Relaxed structures from a DFT study of Al on In's site next to C on O's site in In2O3 (Ia-3)

They can include metastable forms, forms that only their symmetry keeps from distorting, and reference structures, such as a clean host or a free molecule. Many lattices were held, and may come from another functional. Learned potentials proposed many of the starting structures, and made any amorphous part.

A supercell with the defect (1 Al, 1 C, 31 In and 47 O atoms, charge +2), relaxed in r2SCAN:
80
Lattice="0 10.157 0 0 0 -10.157 -10.157 0 0" pbc="T T T"
In -4.954 0.003 -10.068
In -2.55 2.242 -10.123
In -7.614 2.907 -10.139
In -5.104 5.122 -10.128
In -0.009 5.077 -10.131
In -2.546 7.266 -10.14
In -0.096 0.032 -10.047
O -6.492 1.336 -9.204
O -3.684 3.759 -9.179
O -8.738 6.423 -9.209
O -1.456 8.82 -9.175
O -6.073 8.743 -8.918
O -1.005 1.468 -8.776
O -9.191 3.648 -8.803
O -4.128 6.52 -8.825
O -8.833 9.191 -8.77
O -3.729 1.009 -8.666
O -6.435 4.129 -8.719
O -1.358 6.04 -8.733
In -0.02 7.588 -7.97
In -5.104 2.565 -7.942
In -7.278 0.005 -7.639
In -2.186 0.013 -7.588
In -7.979 5.078 -7.603
In -2.893 5.071 -7.614
In -5.113 7.585 -7.298
In -0.007 2.556 -7.245
O -3.722 9.126 -6.585
O -8.803 0.963 -6.484
O -1.35 4.103 -6.501
O -6.461 6.064 -6.487
O -4.121 3.631 -6.406
O -9.211 6.485 -6.434
O -0.986 8.693 -6.441
O -6.053 1.419 -6.347
O -3.679 6.39 -6.065
O -6.486 8.85 -6.065
O -1.39 1.304 -6.001
O -8.734 3.732 -6.005
In -4.931 10.145 -5.196
In -7.649 2.181 -5.079
In -2.526 2.878 -5.092
In -5.108 5.045 -5.111
In -0.006 5.089 -5.09
In -7.663 7.348 -5.093
In -2.522 7.901 -5.126
In -10.118 10.056 -5.136
O -3.663 1.361 -4.095
O -1.436 6.395 -4.11
O -6.484 3.584 -4.038
O -0.95 3.651 -3.753
O -6.047 6.451 -3.771
O -4.032 8.718 -3.794
O -3.708 4.15 -3.675
O -9.175 1.276 -3.633
O -8.81 6.121 -3.643
O -1.265 9.175 -3.644
O -6.204 0.684 -3.472
In -0.037 7.578 -2.876
In -4.942 2.649 -2.805
C -6.808 10.156 -2.57
In -7.276 5.095 -2.542
In -2.18 5.092 -2.542
In -2.858 10.152 -2.548
Al -8.68 0.245 -2.27
In -4.933 7.506 -2.306
In -0.067 2.638 -2.169
O -6.171 9.373 -1.777
O -9.166 8.887 -1.466
O -1.33 0.981 -1.423
O -8.81 4.12 -1.418
O -3.713 6.007 -1.405
O -4.088 1.424 -1.31
O -6.043 3.713 -1.317
O -0.95 6.529 -1.317
O -1.451 3.774 -0.953
O -6.477 6.568 -1.032
O -3.665 8.795 -0.989
O -8.837 1.372 -0.914
In -7.668 7.958 -0.007

A supercell with the defect (1 Al, 1 C, 31 In and 47 O atoms, charge +2), relaxed in HSE06:
80
Lattice="0 10.157 0 0 0 -10.157 -10.157 0 0" pbc="T T T"
In -7.673 7.951 -10.152
In -4.952 0.015 -10.067
In -2.551 2.247 -10.121
In -7.616 2.91 -10.133
In -5.101 5.124 -10.128
In -0.011 5.08 -10.132
In -2.547 7.274 -10.144
In -0.099 0.033 -10.046
O -6.491 1.344 -9.193
O -3.685 3.762 -9.17
O -8.745 6.422 -9.203
O -1.456 8.823 -9.169
O -6.079 8.755 -8.927
O -1.011 1.468 -8.777
O -9.187 3.653 -8.801
O -4.125 6.524 -8.827
O -8.838 9.185 -8.77
O -3.729 1.015 -8.666
O -6.433 4.127 -8.719
O -1.361 6.047 -8.738
In -0.024 7.586 -7.965
In -5.103 2.568 -7.936
In -7.28 0.005 -7.638
In -2.186 0.014 -7.585
In -7.978 5.077 -7.602
In -2.89 5.073 -7.613
In -5.11 7.588 -7.301
In -0.007 2.553 -7.248
O -3.722 9.131 -6.582
O -8.802 0.97 -6.484
O -1.351 4.092 -6.5
O -6.459 6.068 -6.487
O -4.115 3.633 -6.403
O -9.212 6.471 -6.438
O -0.997 8.688 -6.44
O -6.057 1.416 -6.345
O -3.68 6.393 -6.074
O -6.478 8.844 -6.084
O -1.381 1.3 -6.005
O -8.737 3.73 -6.012
In -4.934 10.139 -5.196
In -7.651 2.187 -5.088
In -2.523 2.871 -5.091
In -5.104 5.049 -5.112
In -0.009 5.083 -5.089
In -7.673 7.35 -5.099
In -2.522 7.899 -5.123
In -10.109 10.042 -5.135
O -3.664 1.357 -4.091
O -1.438 6.391 -4.106
O -6.478 3.576 -4.04
O -6.053 6.44 -3.766
O -4.03 8.71 -3.795
O -0.959 3.649 -3.748
O -3.708 4.145 -3.675
O -9.166 1.284 -3.628
O -8.815 6.104 -3.643
O -1.267 9.169 -3.639
O -6.207 0.676 -3.482
In -0.032 7.576 -2.882
In -4.941 2.655 -2.806
C -6.796 0.006 -2.569
In -7.279 5.092 -2.542
In -2.183 5.094 -2.542
In -2.857 10.151 -2.548
Al -8.673 0.248 -2.266
In -4.939 7.507 -2.307
In -0.07 2.637 -2.167
O -6.16 9.38 -1.788
O -9.155 8.885 -1.464
O -1.334 0.986 -1.419
O -8.811 4.114 -1.411
O -3.714 6.018 -1.406
O -4.085 1.436 -1.31
O -6.048 3.723 -1.319
O -0.954 6.532 -1.32
O -1.453 3.777 -0.958
O -6.477 6.575 -1.03
O -3.668 8.804 -0.99
O -8.847 1.374 -0.907

A supercell with the defect (1 Al, 1 C, 31 In and 47 O atoms, charge +2), relaxed in PBEsol:
80
Lattice="0 10.157 0 0 0 -10.157 -10.157 0 0" pbc="T T T"
In -2.561 2.238 -10.127
In -7.608 2.907 -10.148
In -5.104 5.116 -10.131
In -0.01 5.076 -10.122
In -2.552 7.265 -10.128
In -4.964 10.156 -10.064
In -0.102 0.033 -10.043
O -6.5 1.328 -9.204
O -3.69 3.755 -9.177
O -8.736 6.421 -9.2
O -1.457 8.817 -9.161
O -6.08 8.743 -8.898
O -1.015 1.471 -8.781
O -9.186 3.646 -8.813
O -4.123 6.512 -8.827
O -8.835 9.188 -8.779
O -3.738 1.01 -8.671
O -6.434 4.117 -8.73
O -1.349 6.049 -8.72
In -0.012 7.598 -7.963
In -5.11 2.558 -7.946
In -7.292 0.003 -7.634
In -2.202 0.011 -7.607
In -7.977 5.068 -7.622
In -2.891 5.067 -7.622
In -0.017 2.577 -7.261
In -5.1 7.584 -7.307
O -3.725 9.117 -6.585
O -8.829 0.962 -6.47
O -1.343 4.12 -6.493
O -6.421 6.026 -6.522
O -6.064 1.398 -6.355
O -4.112 3.62 -6.415
O -9.181 6.504 -6.423
O -0.966 8.718 -6.42
O -3.673 6.387 -6.069
O -1.445 1.345 -6.041
O -8.735 3.743 -6.01
O -6.522 8.837 -6.029
In -4.925 10.142 -5.195
In -0.067 0.021 -5.139
In -7.647 2.184 -5.086
In -2.534 2.901 -5.085
In -5.085 5.022 -5.118
In 0 5.106 -5.089
In -7.571 7.243 -5.137
In -2.509 7.89 -5.134
O -3.661 1.358 -4.09
O -1.428 6.397 -4.092
O -6.481 3.589 -4.043
O -0.938 3.662 -3.753
O -6.02 6.432 -3.777
O -4 8.715 -3.796
O -3.703 4.144 -3.672
O -8.783 6.22 -3.652
O -9.183 1.259 -3.649
O -1.217 9.18 -3.641
O -6.225 0.669 -3.505
In -4.946 2.645 -2.807
In -0.067 7.569 -2.83
C -6.81 10.15 -2.581
In -7.272 5.103 -2.539
In -2.181 5.082 -2.531
In -2.858 10.151 -2.542
Al -8.684 0.254 -2.256
In -4.913 7.5 -2.308
In -0.071 2.644 -2.162
O -6.17 9.35 -1.807
O -9.159 8.874 -1.474
O -1.328 0.978 -1.427
O -8.815 4.135 -1.43
O -3.71 6.002 -1.399
O -4.096 1.412 -1.313
O -6.05 3.711 -1.326
O -0.967 6.516 -1.293
O -6.463 6.568 -1.041
O -3.668 8.794 -0.986
O -8.85 1.388 -0.904
O -1.454 3.77 -0.947
In -7.662 7.951 -0.007

A supercell with the defect (1 Al, 1 C, 31 In and 47 O atoms, charge +2), relaxed in RPBE:
80
Lattice="0 10.157 0 0 0 -10.157 -10.157 0 0" pbc="T T T"
In -2.548 2.238 -10.12
In -7.613 2.901 -10.143
In -5.114 5.129 -10.121
In -0.005 5.068 -10.128
In -2.546 7.261 -10.138
In -4.946 10.153 -10.063
In -0.087 0.034 -10.048
O -6.492 1.329 -9.216
O -3.68 3.766 -9.184
O -8.722 6.415 -9.215
O -1.465 8.827 -9.177
O -6.073 8.732 -8.918
O -0.998 1.482 -8.779
O -9.187 3.632 -8.804
O -4.131 6.533 -8.823
O -8.834 9.191 -8.763
O -6.433 4.133 -8.706
O -1.352 6.032 -8.724
O -3.728 1.009 -8.649
In -0.016 7.586 -7.982
In -5.105 2.568 -7.946
In -7.27 0.011 -7.647
In -2.172 0.018 -7.58
In -7.982 5.081 -7.596
In -2.899 5.072 -7.611
In -5.125 7.586 -7.289
In 0.001 2.551 -7.232
O -3.727 9.127 -6.601
O -8.799 0.956 -6.495
O -1.342 4.105 -6.51
O -6.472 6.079 -6.481
O -4.121 3.622 -6.4
O -9.214 6.507 -6.422
O -0.982 8.673 -6.438
O -6.051 1.437 -6.345
O -3.683 6.387 -6.057
O -1.378 1.287 -5.981
O -8.718 3.738 -5.993
O -6.505 8.874 -6.046
In -4.924 0.003 -5.204
In -7.648 2.17 -5.064
In -2.519 2.877 -5.095
In -5.125 5.045 -5.114
In -0.004 5.091 -5.089
In -7.688 7.389 -5.072
In -2.525 7.902 -5.127
In -10.079 10.016 -5.139
O -3.655 1.362 -4.092
O -1.448 6.391 -4.111
O -6.489 3.595 -4.036
O -0.944 3.643 -3.759
O -6.063 6.48 -3.78
O -4.037 8.721 -3.8
O -9.181 1.284 -3.653
O -3.713 4.161 -3.676
O -8.815 6.119 -3.633
O -1.252 9.179 -3.635
O -6.222 0.696 -3.472
In -0.042 7.572 -2.876
In -4.939 2.651 -2.803
C -6.832 10.133 -2.59
In -7.272 5.096 -2.543
In -2.176 5.084 -2.539
In -2.853 10.151 -2.549
Al -8.704 0.214 -2.301
In -4.928 7.502 -2.309
In -0.056 2.631 -2.174
O -6.194 9.366 -1.772
O -9.17 8.857 -1.464
O -1.311 0.972 -1.437
O -8.812 4.12 -1.428
O -3.716 5.995 -1.406
O -4.085 1.425 -1.305
O -6.042 3.701 -1.311
O -0.947 6.53 -1.307
O -1.455 3.769 -0.951
O -6.478 6.561 -1.033
O -3.658 8.794 -0.993
O -8.807 1.349 -0.925
In -7.668 7.966 -0.022
